Relaxed structures from a DFT study of interstitial H near the interface of amorphous HfO2 on amorphous InGaZnO4

They can include metastable forms and reference structures, such as a clean host or a free molecule. Learned potentials proposed many of the starting structures, and made any amorphous part.

A periodic cell (Ga20HHf40In20O160Zn20, charge +1), relaxed in r2SCAN:
261
Lattice="11 0 0 0 11 0 0 0 26.3517" pbc="T T T"
O 7.919 1.125 0.064
In 1.762 9.29 0.242
O 4.364 5.694 0.426
O 5.285 10.96 0.446
Ga 0.836 4.346 0.679
O 3.559 8.309 0.668
O 10.32 5.579 0.835
In 9.639 2.092 0.948
Zn 5.281 1.982 0.995
O 0.233 7.939 1.111
O 7.571 9.767 1.518
O 7.19 5.437 1.727
Zn 7.009 7.56 1.821
O 0.776 10.275 1.847
In 1.891 1.035 1.914
O 0.721 2.818 1.946
In 4.811 9.63 1.944
In 9.7 9.568 1.859
O 1.827 5.359 1.951
Zn 7.299 0.598 2.095
O 3.677 2.147 2.165
Ga 9.01 5.495 2.23
In 3.662 6.59 2.202
O 8.84 7.475 2.344
O 6.625 2.404 2.389
Ga 0.677 6.774 2.483
O 9.293 0.755 2.631
O 9.227 3.63 2.652
Zn 2.974 3.788 2.849
O 5.347 7.792 2.825
Zn 6.205 4.204 2.936
O 3.187 10.488 2.904
O 2.027 7.838 3.093
O 4.508 4.895 3.448
O 5.839 10.906 3.431
O 10.475 5.91 3.621
Ga 1.579 9.613 3.595
Zn 4.231 1.01 3.748
In 0.117 3.825 3.785
Zn 8.142 2.484 3.908
O 10.393 9.287 3.929
O 1.21 0.653 4.105
O 2.014 3.995 4.537
In 9.152 7.609 4.54
In 10.191 0.377 4.617
O 7.66 6.031 4.559
In 5.781 7.232 4.822
O 7.313 8.691 4.949
Ga 6.839 10.416 4.867
O 6.743 3.32 5.03
O 3.665 6.822 4.955
O 8.165 0.727 5.224
O 10.178 2.653 5.199
O 3.728 1.784 5.42
O 2.052 9.435 5.441
In 3.64 4.805 5.553
Ga 7.258 4.845 5.912
In 2.015 0.638 6.099
Zn 5.415 2.198 6.104
Ga 2.992 8.016 6.134
O 5.969 0.115 6.342
O 5.627 5.621 6.338
O 9.928 7.531 6.487
O 10.957 10.754 6.508
O 4.771 8.479 6.694
Zn 0.395 8.813 6.8
Ga 10.624 3.073 6.95
Ga 7.734 1.002 7.104
O 0.078 4.785 7.421
O 8.342 4.906 7.401
O 1.83 7.446 7.42
Ga 4.874 10.15 7.478
O 0.994 1.941 7.605
O 3.276 4.502 7.578
Ga 9.765 6.112 7.602
O 6.467 2.277 7.709
O 3.133 10.717 7.7
O 9.188 2.182 7.773
Zn 5.54 6.972 7.756
Zn 1.742 5.621 8.111
O 8.453 10.6 8.057
In 10.393 0.405 8.453
O 7.192 7.278 8.69
O 0.585 9.546 8.84
In 7.796 3.485 8.939
O 5.744 10.421 9.046
Zn 2.014 2.284 9.17
Ga 4.192 4.532 9.27
O 4.5 6.439 9.271
O 10.257 6.688 9.338
In 7.556 9.2 9.265
Ga 2.369 9.999 9.259
Zn 5.494 1.398 9.452
O 3.928 2.675 9.548
O 6.091 4.479 10.019
O 3.64 8.904 9.99
O 2.389 5.397 10.113
Ga 10.89 8.349 10.085
O 2.144 0.473 10.281
O 7.172 1.963 10.277
O 10.088 0.941 10.416
Ga 3.144 7.143 10.548
O 9.026 3.977 10.587
In 6.325 6.597 10.565
O 9.263 9.048 10.607
Ga 9.629 5.702 10.788
O 1.337 2.758 10.953
O 1.39 7.91 11.075
O 6.477 8.774 11.091
Ga 4.908 9.843 11.103
O 5.054 0.67 11.313
In 8.305 0.65 11.362
Zn 0.645 0.613 11.566
In 3.382 1.838 11.577
Ga 1.698 4.413 11.645
O 8.178 6.44 11.623
Zn 6.747 3.335 11.708
O 10.995 5.221 11.914
O 4.537 6.747 11.885
O 3.492 3.917 12.139
In 9.857 3.23 12.447
In 8.57 8.446 12.557
O 0.271 9.947 12.557
O 4.208 9.407 12.774
O 7.92 2.168 12.884
Ga 4.458 5.225 12.888
Ga 1.049 8.325 12.965
O 8.06 10.501 13.024
O 6.186 4.531 13.148
O 10.765 1.553 13.198
O 2.631 1.004 13.322
O 2.005 6.687 13.443
O 10.381 7.484 13.364
Zn 5.501 8.241 13.467
O 1.167 3.913 13.589
Zn 7.759 5.793 13.72
O 7.202 7.62 13.844
Zn 10.262 10.711 13.948
O 9.376 4.599 13.989
Hf 0.213 5.722 14.128
Zn 3.272 10.315 14.15
Hf 1.423 2.117 14.459
Hf 7.415 0.967 14.615
O 4.25 5.508 14.717
O 1.841 8.851 14.737
O 5.649 2.253 15.051
Hf 2.982 7.127 15.26
O 4.701 8.21 15.307
Hf 5.67 4.23 15.385
O 8.96 10.875 15.385
O 0.665 0.311 15.513
O 8.425 2.356 15.708
O 7.336 5.209 15.696
O 6.084 10.83 15.715
O 2.874 2.61 15.838
O 1.64 5.65 15.825
O 0.087 2.791 15.926
O 10.189 6.012 15.914
O 3.347 10.724 16.056
Hf 9.185 4.261 16.198
Hf 4.52 1.259 16.507
Hf 9.996 1.153 16.56
Hf 1.304 9.731 16.702
Hf 5.83 9.037 16.752
O 7.513 8.057 16.911
O 2.397 7.847 17.132
O 10.801 8.259 17.125
O 5.368 4.265 17.318
Hf 0.597 6.409 17.437
Hf 1.761 3.345 17.469
O 10.885 4.335 17.647
O 10.468 10.601 17.823
O 5.083 7.399 17.891
O 5.847 1.463 18.026
O 8.307 4.612 17.974
Hf 6.738 6.099 18.113
Hf 9.035 8.755 18.12
O 9.328 1.996 18.279
O 3.465 2.265 18.253
O 2.243 10.252 18.346
O 5.096 9.913 18.511
O 2.113 5.135 18.55
O 7.958 10.404 18.56
O 1.026 1.972 18.656
Hf 3.539 8.489 18.988
Hf 5.209 3.212 19.129
O 8.107 7.178 19.175
Hf 9.827 3.799 19.301
O 10.588 6.112 19.316
Hf 9.649 0.443 19.618
Hf 6.3 0.24 19.728
Hf 2.557 0.836 19.66
O 5.831 5.282 19.671
O 1.66 7.762 19.683
O 9.967 8.873 19.982
O 6.84 2.515 20.145
O 4.558 1.267 20.368
Hf 1.382 5.749 20.364
O 0.486 0.161 20.607
O 8.665 4.805 20.579
O 4.261 7.588 20.64
O 2.982 9.915 20.61
O 9.689 2.212 20.731
O 0.436 4.016 20.73
O 4.143 3.82 20.767
O 8.097 0.188 20.917
Hf 9.251 6.738 20.881
Hf 0.799 9.116 21.018
O 2.269 1.967 21.378
O 5.972 9.919 21.424
Hf 4.66 5.704 21.551
Hf 7.528 3.542 21.705
Hf 0.377 2.205 21.846
O 0.148 7.014 21.75
O 7.883 7.842 21.855
O 2.538 5.937 21.982
O 6.499 5.21 22.246
Hf 4.184 9.209 22.226
Hf 4.121 2.322 22.297
Hf 7.899 9.796 22.386
O 2.066 8.682 22.603
O 10.053 9.547 22.582
O 4.021 0.209 22.838
O 6.161 2.452 22.872
O 8.908 5.67 22.948
O 5.066 7.363 23.073
O 8.754 2.841 23.185
O 4.126 4.269 23.188
Hf 1.489 6.96 23.427
O 0.614 0.799 23.452
O 0.445 3.371 23.502
Hf 7.197 6.744 23.522
O 8.513 0.124 24.053
O 7.175 8.854 24.082
O 3.281 2.115 24.305
Hf 9.735 4.352 24.258
Hf 10.411 10.407 24.377
O 3.998 9.24 24.506
O 6.117 0.395 24.575
Hf 7.324 2.06 24.556
O 0.027 6.027 24.587
O 2.91 6.322 24.698
O 5.838 5.787 24.845
Hf 4.136 0.219 24.85
O 0.613 8.624 24.896
Hf 1.219 2.043 24.996
Hf 4.002 4.291 25.15
Hf 4.517 7.355 25.278
O 8.174 3.758 25.45
O 8.3 6.682 25.354
O 5.569 3.05 25.753
Hf 7.294 10.123 25.759
O 10.854 0.778 25.94
O 10.703 3.31 25.898
Hf 10.127 7.283 25.872
H 7.077 7.564 25.94
O 9.316 9.314 25.945
O 2.23 3.69 25.987
O 2.434 0.361 26.13
Zn 6.806 4.872 26.272
O 6.325 8.106 26.346

A periodic cell (Ga20HHf40In20O160Zn20, net moment 1 μB), relaxed in r2SCAN:
261
Lattice="11 0 0 0 11 0 0 0 26.3517" pbc="T T T"
O 7.921 1.125 0.048
In 1.765 9.283 0.246
O 4.361 5.689 0.409
O 5.279 10.955 0.43
Ga 0.828 4.343 0.678
O 3.566 8.305 0.656
O 10.303 5.566 0.81
Zn 5.283 1.981 0.998
In 9.637 2.09 0.954
O 0.243 7.924 1.104
O 7.562 9.774 1.506
O 7.188 5.437 1.722
Zn 7.005 7.552 1.823
O 0.774 10.27 1.834
In 1.885 1.032 1.922
O 0.712 2.813 1.935
O 1.824 5.36 1.938
In 4.814 9.632 1.942
In 9.697 9.566 1.859
Zn 7.305 0.599 2.11
O 3.675 2.144 2.157
Ga 9.011 5.495 2.223
In 3.669 6.582 2.199
O 8.843 7.481 2.321
O 6.637 2.407 2.368
Ga 0.69 6.777 2.491
O 9.299 0.739 2.62
O 9.227 3.627 2.646
O 5.346 7.793 2.82
Zn 2.981 3.784 2.857
O 3.185 10.485 2.896
Zn 6.218 4.199 2.957
O 2.04 7.843 3.086
O 4.51 4.902 3.429
O 5.836 10.909 3.428
O 10.473 5.914 3.608
Ga 1.577 9.611 3.6
Zn 4.225 1.006 3.751
In 0.117 3.825 3.787
Zn 8.156 2.491 3.924
O 10.402 9.279 3.923
O 1.206 0.644 4.097
O 2.014 3.998 4.533
O 7.662 6.033 4.543
In 9.153 7.61 4.538
In 10.188 0.369 4.622
In 5.776 7.238 4.825
O 7.316 8.697 4.939
Ga 6.834 10.421 4.87
O 6.737 3.333 5.013
O 3.66 6.811 4.966
O 8.16 0.736 5.219
O 10.171 2.651 5.197
O 3.718 1.782 5.419
O 2.051 9.43 5.444
In 3.653 4.787 5.561
Ga 7.265 4.853 5.905
In 2.01 0.64 6.104
Zn 5.402 2.218 6.105
Ga 2.991 8.01 6.143
O 5.965 0.121 6.346
O 5.637 5.627 6.343
O 9.931 7.538 6.488
O 10.956 10.757 6.513
O 4.771 8.482 6.698
Zn 0.396 8.819 6.809
Ga 10.621 3.079 6.95
Ga 7.73 1.011 7.103
O 0.081 4.792 7.418
O 8.344 4.914 7.399
O 1.832 7.458 7.441
Ga 4.872 10.154 7.481
O 0.986 1.945 7.617
O 3.274 4.502 7.595
Ga 9.767 6.118 7.602
O 6.459 2.286 7.708
O 3.131 10.722 7.708
O 9.183 2.191 7.776
Zn 5.546 6.976 7.759
Zn 1.744 5.625 8.109
O 8.451 10.609 8.058
In 10.389 0.419 8.462
O 7.198 7.281 8.7
In 7.79 3.499 8.936
O 0.582 9.557 8.853
O 5.739 10.421 9.057
Zn 2.014 2.289 9.176
Ga 4.191 4.536 9.279
O 4.503 6.448 9.28
O 10.263 6.689 9.343
In 7.561 9.206 9.27
Ga 2.369 10.002 9.263
Zn 5.491 1.401 9.446
O 3.927 2.674 9.562
O 6.084 4.484 10.038
O 3.639 8.908 10.003
O 2.396 5.398 10.131
Ga 10.893 8.349 10.089
O 2.151 0.472 10.298
O 7.164 1.976 10.275
O 10.072 0.951 10.434
O 9.03 3.979 10.585
In 6.33 6.6 10.568
Ga 3.147 7.147 10.554
O 9.267 9.046 10.621
Ga 9.635 5.702 10.789
O 1.333 2.755 10.967
O 1.391 7.909 11.087
O 6.482 8.776 11.108
Ga 4.913 9.849 11.102
In 8.269 0.63 11.349
O 5.074 0.674 11.328
Zn 0.637 0.617 11.564
In 3.39 1.831 11.581
O 8.182 6.432 11.636
Zn 6.732 3.328 11.709
Ga 1.702 4.41 11.652
O 10.997 5.218 11.924
O 4.543 6.751 11.901
O 3.496 3.909 12.153
In 9.845 3.215 12.431
In 8.567 8.439 12.562
O 0.288 9.957 12.573
O 4.21 9.411 12.776
O 7.909 2.157 12.886
Ga 4.461 5.221 12.89
Ga 1.051 8.328 12.969
O 8.087 10.501 13.044
O 10.767 1.559 13.216
O 6.188 4.524 13.162
O 2.648 1.01 13.338
O 10.385 7.486 13.375
O 2.006 6.689 13.454
Zn 5.496 8.225 13.452
O 1.183 3.919 13.6
Zn 7.764 5.788 13.712
O 7.199 7.615 13.853
Zn 10.237 10.715 13.934
O 9.38 4.589 13.991
Hf 0.214 5.718 14.125
Zn 3.275 10.313 14.152
Hf 1.424 2.12 14.455
Hf 7.421 0.967 14.618
O 4.25 5.503 14.723
O 1.844 8.85 14.747
O 5.654 2.251 15.056
Hf 2.983 7.122 15.263
O 4.701 8.206 15.303
Hf 5.675 4.23 15.382
O 8.962 10.875 15.401
O 0.671 0.314 15.523
O 8.432 2.357 15.71
O 7.338 5.212 15.701
O 6.085 10.829 15.716
O 2.878 2.608 15.843
O 1.642 5.644 15.833
O 0.095 2.795 15.932
O 10.191 6.013 15.915
O 3.356 10.717 16.061
Hf 9.188 4.262 16.195
Hf 4.519 1.26 16.507
Hf 10.005 1.154 16.563
Hf 5.827 9.036 16.744
Hf 1.305 9.732 16.698
O 7.512 8.06 16.909
O 2.398 7.844 17.137
O 10.801 8.26 17.124
O 5.371 4.264 17.319
Hf 0.597 6.411 17.437
Hf 1.761 3.347 17.466
O 10.886 4.337 17.65
O 10.468 10.6 17.828
O 5.083 7.397 17.888
O 5.846 1.463 18.026
O 8.308 4.609 17.973
Hf 6.738 6.097 18.107
Hf 9.034 8.757 18.117
O 9.328 1.993 18.282
O 3.466 2.267 18.256
O 2.243 10.253 18.345
O 5.097 9.911 18.509
O 2.114 5.136 18.552
O 7.957 10.404 18.562
O 1.026 1.972 18.653
Hf 3.538 8.49 18.985
Hf 5.211 3.213 19.129
O 8.107 7.177 19.17
Hf 9.826 3.796 19.299
O 10.587 6.115 19.314
Hf 9.648 0.441 19.62
Hf 6.299 0.239 19.727
Hf 2.556 0.836 19.658
O 5.83 5.283 19.666
O 1.658 7.765 19.683
O 9.964 8.876 19.979
O 6.841 2.517 20.143
O 4.559 1.266 20.367
Hf 1.38 5.751 20.363
O 0.487 0.161 20.603
O 8.661 4.803 20.571
O 4.259 7.587 20.635
O 2.984 9.916 20.607
O 9.69 2.211 20.732
O 0.433 4.018 20.727
O 4.142 3.82 20.763
O 8.094 0.19 20.917
Hf 9.249 6.734 20.879
Hf 0.794 9.118 21.018
O 2.268 1.969 21.375
O 5.972 9.917 21.419
Hf 4.659 5.705 21.549
Hf 7.531 3.542 21.707
O 0.145 7.015 21.747
Hf 0.376 2.207 21.848
O 7.885 7.841 21.851
O 2.536 5.939 21.98
O 6.497 5.208 22.24
Hf 4.184 9.21 22.225
Hf 4.121 2.322 22.296
Hf 7.902 9.795 22.384
O 2.064 8.685 22.598
O 10.056 9.546 22.575
O 4.02 0.209 22.833
O 6.16 2.453 22.865
O 8.906 5.662 22.934
O 5.066 7.36 23.064
O 8.755 2.838 23.185
O 4.124 4.27 23.183
O 0.612 0.799 23.445
Hf 1.485 6.964 23.428
O 0.443 3.373 23.498
Hf 7.198 6.742 23.518
O 8.514 0.117 24.043
O 7.17 8.853 24.075
O 3.281 2.115 24.299
Hf 9.731 4.354 24.262
Hf 10.41 10.403 24.378
O 4.003 9.238 24.494
O 6.116 0.395 24.563
Hf 7.322 2.06 24.556
O 0.024 6.028 24.577
O 2.909 6.324 24.688
Hf 4.134 0.217 24.849
O 5.841 5.786 24.837
O 0.613 8.62 24.89
Hf 1.216 2.036 24.996
Hf 3.995 4.289 25.148
O 8.303 6.681 25.335
Hf 4.52 7.353 25.274
O 8.162 3.765 25.439
O 5.564 3.047 25.745
Hf 7.29 10.125 25.757
O 10.848 0.771 25.929
O 10.697 3.299 25.89
Hf 10.126 7.281 25.872
H 7.078 7.56 25.933
O 9.313 9.309 25.937
O 2.22 3.692 25.974
O 2.429 0.361 26.116
Zn 6.787 4.862 26.279
O 6.327 8.1 26.338

A periodic cell (Ga20HHf40In20O160Zn20, net moment 1 μB), relaxed in r2SCAN:
261
Lattice="11 0 0 0 11 0 0 0 26.3517" pbc="T T T"
O 7.901 1.094 0.054
H 8.051 7.022 0.108
O 5.991 8.489 0.098
In 1.719 9.332 0.248
O 4.38 5.698 0.422
O 5.168 0.124 0.481
Ga 0.813 4.352 0.706
O 3.417 8.255 0.659
In 9.591 2.112 0.939
O 10.331 5.617 0.883
Zn 5.212 2.046 1.008
O 0.187 7.972 1.145
Zn 7.027 7.52 1.534
O 7.657 9.785 1.502
O 7.169 5.394 1.734
In 4.836 9.564 1.802
In 1.884 1.046 1.914
In 9.696 9.538 1.907
O 0.731 10.307 1.854
Zn 7.253 0.595 2.05
O 0.704 2.827 1.959
O 1.826 5.362 1.969
O 3.638 2.17 2.211
In 3.647 6.602 2.191
Ga 8.978 5.528 2.277
O 6.594 2.401 2.386
Ga 0.653 6.769 2.491
O 8.775 7.479 2.46
O 9.247 0.841 2.676
O 9.217 3.662 2.663
O 5.396 7.738 2.747
O 3.196 10.443 2.824
Zn 2.947 3.798 2.899
Zn 6.196 4.192 2.965
O 1.992 7.829 3.129
O 5.848 10.836 3.397
O 4.501 4.896 3.471
Ga 1.603 9.619 3.589
Zn 4.239 0.931 3.706
O 10.478 5.918 3.661
In 0.099 3.839 3.793
Zn 8.138 2.438 3.851
O 10.381 9.306 3.965
O 1.229 0.641 4.098
In 10.199 0.392 4.618
O 1.992 4.012 4.586
O 7.683 5.984 4.564
In 9.135 7.617 4.581
In 5.812 7.178 4.724
O 3.695 6.846 4.947
Ga 6.831 10.384 4.857
O 6.763 3.283 5.027
O 7.289 8.66 5.033
O 8.166 0.687 5.237
O 10.203 2.639 5.212
O 3.744 1.736 5.383
O 2.079 9.454 5.442
In 3.643 4.831 5.557
Ga 7.262 4.811 5.912
In 2.029 0.644 6.093
Zn 5.423 2.173 6.07
Ga 3.016 8.031 6.13
O 5.968 0.107 6.337
O 5.635 5.608 6.324
O 9.927 7.544 6.517
O 10.973 10.76 6.513
O 4.759 8.488 6.735
Zn 0.41 8.821 6.787
Ga 10.636 3.074 6.953
Ga 7.733 0.993 7.091
O 0.074 4.787 7.44
O 8.34 4.903 7.408
O 1.834 7.449 7.4
Ga 4.874 10.159 7.485
O 1.002 1.945 7.613
O 3.275 4.504 7.579
Ga 9.759 6.113 7.61
O 6.464 2.271 7.701
Zn 5.563 6.977 7.722
O 3.141 10.751 7.718
O 9.192 2.182 7.77
Zn 1.744 5.63 8.098
O 8.458 10.611 8.074
In 10.4 0.412 8.45
O 7.207 7.274 8.685
O 0.595 9.555 8.845
In 7.801 3.478 8.931
O 5.75 10.428 9.055
Zn 2.026 2.291 9.168
Ga 4.201 4.543 9.259
O 4.514 6.449 9.254
O 10.262 6.695 9.343
In 7.561 9.198 9.256
Ga 2.376 10.012 9.261
Zn 5.498 1.407 9.44
O 3.935 2.685 9.552
O 6.097 4.48 10.011
O 3.646 8.915 9.991
O 2.4 5.407 10.107
Ga 10.897 8.356 10.084
O 2.154 0.48 10.295
O 7.176 1.966 10.276
O 10.093 0.949 10.417
Ga 3.156 7.152 10.535
O 9.037 3.98 10.578
In 6.33 6.598 10.551
O 9.269 9.054 10.606
Ga 9.635 5.705 10.785
O 1.339 2.768 10.949
O 1.399 7.917 11.072
O 6.486 8.776 11.086
Ga 4.923 9.855 11.094
O 5.065 0.683 11.313
In 8.307 0.647 11.356
Zn 0.65 0.621 11.565
In 3.391 1.845 11.577
Ga 1.706 4.422 11.636
O 8.18 6.44 11.618
Zn 6.744 3.33 11.703
O 0.006 5.23 11.906
O 4.543 6.754 11.874
O 3.494 3.925 12.139
In 9.867 3.228 12.431
In 8.574 8.45 12.551
O 0.275 9.954 12.554
O 4.225 9.422 12.771
O 7.928 2.169 12.878
Ga 4.46 5.237 12.882
Ga 1.058 8.334 12.959
O 8.056 10.503 13.02
O 6.181 4.529 13.133
O 10.777 1.559 13.195
O 2.643 1.015 13.325
O 2.014 6.697 13.439
O 10.388 7.491 13.351
Zn 5.511 8.254 13.468
O 1.176 3.92 13.584
Zn 7.757 5.789 13.694
O 7.207 7.621 13.835
O 9.387 4.603 13.966
Zn 10.278 10.719 13.951
Hf 0.223 5.729 14.116
Zn 3.285 10.323 14.151
Hf 1.432 2.128 14.459
Hf 7.42 0.971 14.612
O 4.256 5.524 14.71
O 1.848 8.864 14.729
O 5.652 2.259 15.05
Hf 2.986 7.142 15.26
O 4.704 8.226 15.306
Hf 5.667 4.237 15.384
O 8.97 10.883 15.378
O 0.673 0.321 15.508
O 8.431 2.36 15.702
O 7.34 5.204 15.652
O 6.091 10.839 15.716
O 2.882 2.627 15.837
O 1.645 5.661 15.818
O 0.092 2.799 15.92
O 10.193 6.024 15.894
O 3.356 10.738 16.055
Hf 9.187 4.272 16.172
Hf 4.524 1.273 16.515
Hf 10.001 1.163 16.559
Hf 1.305 9.744 16.707
Hf 5.832 9.049 16.761
O 7.51 8.061 16.904
O 2.395 7.863 17.128
O 10.799 8.27 17.111
O 5.378 4.272 17.318
Hf 0.592 6.421 17.427
Hf 1.763 3.362 17.469
O 10.881 4.348 17.634
O 10.479 10.612 17.811
O 8.299 4.619 17.93
O 5.08 7.411 17.889
O 5.85 1.475 18.031
Hf 6.736 6.11 18.124
Hf 9.033 8.764 18.117
O 9.321 1.985 18.282
O 3.465 2.283 18.256
O 2.247 10.276 18.343
O 2.107 5.152 18.543
O 5.1 9.925 18.517
O 7.953 10.411 18.546
O 1.018 1.996 18.653
Hf 3.538 8.508 18.998
Hf 5.214 3.22 19.145
O 8.108 7.19 19.171
Hf 9.819 3.781 19.278
O 10.582 6.141 19.296
Hf 9.662 0.428 19.629
Hf 6.303 0.256 19.738
Hf 2.549 0.854 19.677
O 5.815 5.301 19.668
O 1.656 7.782 19.678
O 9.972 8.94 19.956
O 6.837 2.515 20.166
O 4.553 1.278 20.367
Hf 1.374 5.774 20.358
O 8.604 4.785 20.48
O 0.503 0.176 20.6
O 4.253 7.6 20.638
O 2.987 9.935 20.609
O 9.681 2.214 20.741
O 0.405 4.048 20.713
O 4.144 3.831 20.773
O 8.102 0.173 20.913
Hf 9.253 6.687 20.875
Hf 0.782 9.129 21.027
O 2.26 2.004 21.382
O 5.977 9.927 21.437
Hf 4.652 5.719 21.555
Hf 7.561 3.546 21.73
O 0.148 7.022 21.739
O 7.908 7.835 21.828
Hf 0.366 2.252 21.867
O 2.538 5.931 21.971
O 6.488 5.199 22.246
Hf 4.169 9.239 22.244
Hf 4.122 2.342 22.314
Hf 7.894 9.781 22.381
O 2.067 8.687 22.593
O 10.07 9.551 22.557
O 4.028 0.241 22.838
O 8.928 5.583 22.789
O 6.167 2.445 22.875
O 5.075 7.383 23.063
O 8.753 2.85 23.228
O 4.144 4.294 23.201
O 0.601 0.823 23.438
Hf 1.524 6.957 23.438
O 0.416 3.407 23.514
Hf 7.207 6.725 23.487
O 8.508 0.115 24.003
O 7.225 8.766 24.097
O 3.252 2.135 24.301
Hf 9.668 4.426 24.318
Hf 10.398 10.418 24.357
O 3.956 9.276 24.488
O 6.116 0.332 24.58
Hf 7.329 2.009 24.559
O 0.099 6.016 24.599
O 2.951 6.338 24.689
Hf 4.119 0.25 24.872
O 5.927 5.896 24.901
O 0.624 8.625 24.891
Hf 1.18 2.069 24.992
O 8.55 6.375 25.075
Hf 3.942 4.349 25.164
Hf 4.58 7.429 25.297
O 8.142 3.697 25.502
O 5.519 3.1 25.756
Hf 7.282 10.037 25.765
O 10.802 0.796 25.913
O 10.678 3.336 25.913
Hf 10.174 7.307 25.858
O 9.312 9.268 25.864
O 2.202 3.704 25.997
O 2.379 0.388 26.114
Zn 6.716 4.776 26.307
